Relaxed structures from a DFT study of the etch step CHF3(g) → CHF2 (on 3 Mo) + F (on 3 Mo) (CHF3 breaking its C-F bond) on bare Mo(110)

They can include metastable forms and reference structures, such as a clean host or a free molecule. Learned potentials proposed many of the starting structures, and made any amorphous part.

A slab (CF3HMo64), relaxed in r2SCAN+rVV10 with the first 32 atoms held:
69
Lattice="10.8912 0 0 -3.6304 10.2683 0 0 0 25" pbc="T T F"
Mo 0.908 1.284 6
Mo 3.63 1.284 6
Mo 6.353 1.284 6
Mo 9.076 1.284 6
Mo 0 3.851 6
Mo 2.723 3.851 6
Mo 5.446 3.851 6
Mo 8.168 3.851 6
Mo -0.908 6.418 6
Mo 1.815 6.418 6
Mo 4.538 6.418 6
Mo 7.261 6.418 6
Mo -1.815 8.985 6
Mo 0.908 8.985 6
Mo 3.63 8.985 6
Mo 6.353 8.985 6
Mo 0 0 8.223
Mo 2.723 0 8.223
Mo 5.446 0 8.223
Mo 8.168 0 8.223
Mo -0.908 2.567 8.223
Mo 1.815 2.567 8.223
Mo 4.538 2.567 8.223
Mo 7.261 2.567 8.223
Mo -1.815 5.134 8.223
Mo 0.908 5.134 8.223
Mo 3.63 5.134 8.223
Mo 6.353 5.134 8.223
Mo -2.723 7.701 8.223
Mo 0 7.701 8.223
Mo 2.723 7.701 8.223
Mo 5.446 7.701 8.223
Mo 0.908 1.284 10.458
Mo 3.632 1.285 10.456
Mo 6.354 1.283 10.452
Mo 9.077 1.284 10.455
Mo 0 3.85 10.455
Mo 2.724 3.853 10.458
Mo 5.447 3.852 10.456
Mo 8.169 3.85 10.453
Mo -0.907 6.418 10.453
Mo 1.815 6.417 10.453
Mo 4.538 6.416 10.458
Mo 7.26 6.416 10.457
Mo -1.816 8.984 10.456
Mo 0.906 8.985 10.453
Mo 3.63 8.986 10.453
Mo 6.351 8.983 10.458
Mo 0.001 0 12.59
Mo 8.167 0.003 12.586
Mo -0.908 2.567 12.589
Mo 1.814 2.564 12.587
Mo 4.538 2.558 12.581
Mo 7.26 2.562 12.583
Mo -1.81 5.136 12.583
Mo 0.903 5.133 12.584
Mo 3.625 5.135 12.591
Mo 6.361 5.13 12.592
Mo -2.719 7.704 12.586
Mo 0 7.702 12.588
Mo 2.718 7.707 12.58
Mo 5.445 7.708 12.584
Mo -0.908 10.267 12.589
Mo 1.815 10.267 12.588
F 6.111 5.185 15.689
F 3.936 5.26 15.724
F 5.094 7.08 15.997
C 5.051 5.773 16.268
H 5.063 5.598 17.345

A slab (CF3HMo64), relaxed in r2SCAN+rVV10 with the first 32 atoms held:
69
Lattice="10.8912 0 0 -3.6304 10.2683 0 0 0 25" pbc="T T F"
Mo 0.908 1.284 6
Mo 3.63 1.284 6
Mo 6.353 1.284 6
Mo 9.076 1.284 6
Mo 0 3.851 6
Mo 2.723 3.851 6
Mo 5.446 3.851 6
Mo 8.168 3.851 6
Mo -0.908 6.418 6
Mo 1.815 6.418 6
Mo 4.538 6.418 6
Mo 7.261 6.418 6
Mo -1.815 8.985 6
Mo 0.908 8.985 6
Mo 3.63 8.985 6
Mo 6.353 8.985 6
Mo 0 0 8.223
Mo 2.723 0 8.223
Mo 5.446 0 8.223
Mo 8.168 0 8.223
Mo -0.908 2.567 8.223
Mo 1.815 2.567 8.223
Mo 4.538 2.567 8.223
Mo 7.261 2.567 8.223
Mo -1.815 5.134 8.223
Mo 0.908 5.134 8.223
Mo 3.63 5.134 8.223
Mo 6.353 5.134 8.223
Mo -2.723 7.701 8.223
Mo 0 7.701 8.223
Mo 2.723 7.701 8.223
Mo 5.446 7.701 8.223
Mo 0.91 1.286 10.457
Mo 3.631 1.282 10.456
Mo 6.354 1.283 10.452
Mo 9.076 1.282 10.454
Mo -0.002 3.85 10.452
Mo 8.169 3.849 10.452
Mo 2.726 3.853 10.457
Mo 5.441 3.854 10.458
Mo -0.91 6.42 10.451
Mo 1.821 6.415 10.454
Mo 4.537 6.415 10.458
Mo 7.261 6.417 10.456
Mo -1.816 8.986 10.456
Mo 0.906 8.985 10.453
Mo 3.63 8.986 10.454
Mo 6.352 8.982 10.457
Mo 0.002 0.001 12.59
Mo 8.169 0.003 12.586
Mo 1.81 2.561 12.586
Mo 4.539 2.557 12.576
Mo 7.265 2.566 12.586
Mo 9.981 2.569 12.589
Mo -1.814 5.135 12.589
Mo 0.898 5.13 12.566
Mo 3.627 5.135 12.632
Mo 6.365 5.136 12.576
Mo -2.72 7.703 12.589
Mo -0.002 7.701 12.586
Mo 2.722 7.708 12.575
Mo 5.45 7.709 12.584
Mo -0.909 10.266 12.589
Mo 1.815 10.267 12.588
F 3.691 5.18 15.27
H 1.77 4.707 15.652
F 3.09 3.276 16.14
C 2.768 4.566 16.073
F 2.879 5.105 17.281

A slab (CF3HMo64), relaxed in r2SCAN+rVV10 with the first 32 atoms held:
69
Lattice="10.8912 0 0 -3.6304 10.2683 0 0 0 25" pbc="T T F"
Mo 0.908 1.284 6
Mo 3.63 1.284 6
Mo 6.353 1.284 6
Mo 9.076 1.284 6
Mo 0 3.851 6
Mo 2.723 3.851 6
Mo 5.446 3.851 6
Mo 8.168 3.851 6
Mo -0.908 6.418 6
Mo 1.815 6.418 6
Mo 4.538 6.418 6
Mo 7.261 6.418 6
Mo -1.815 8.985 6
Mo 0.908 8.985 6
Mo 3.63 8.985 6
Mo 6.353 8.985 6
Mo 0 0 8.223
Mo 2.723 0 8.223
Mo 5.446 0 8.223
Mo 8.168 0 8.223
Mo -0.908 2.567 8.223
Mo 1.815 2.567 8.223
Mo 4.538 2.567 8.223
Mo 7.261 2.567 8.223
Mo -1.815 5.134 8.223
Mo 0.908 5.134 8.223
Mo 3.63 5.134 8.223
Mo 6.353 5.134 8.223
Mo -2.723 7.701 8.223
Mo 0 7.701 8.223
Mo 2.723 7.701 8.223
Mo 5.446 7.701 8.223
Mo 0.906 1.282 10.456
Mo 3.631 1.285 10.455
Mo 6.353 1.284 10.452
Mo 9.075 1.284 10.456
Mo 5.446 3.849 10.454
Mo 0 3.85 10.456
Mo 2.725 3.853 10.457
Mo 8.169 3.851 10.452
Mo -0.906 6.416 10.451
Mo 1.814 6.419 10.456
Mo 4.539 6.42 10.459
Mo 7.255 6.42 10.454
Mo -1.813 8.986 10.452
Mo 0.907 8.986 10.452
Mo 3.635 8.982 10.458
Mo 6.351 8.982 10.458
Mo 0.008 0.007 12.583
Mo 5.444 0 12.586
Mo 8.168 0.012 12.577
Mo -0.908 2.571 12.589
Mo 1.814 2.566 12.59
Mo 4.538 2.564 12.587
Mo 7.26 2.569 12.587
Mo -1.815 5.136 12.589
Mo 0.905 5.132 12.589
Mo 3.625 5.127 12.583
Mo 6.357 5.125 12.576
Mo -2.712 7.705 12.569
Mo -0.002 7.701 12.589
Mo 2.71 7.7 12.576
Mo 5.449 7.699 12.631
Mo -0.907 10.266 12.589
F 5.364 7.642 15.262
H 7.195 8.384 15.655
C 6.188 8.37 16.078
F 5.68 9.598 16.166
F 6.157 7.8 17.276
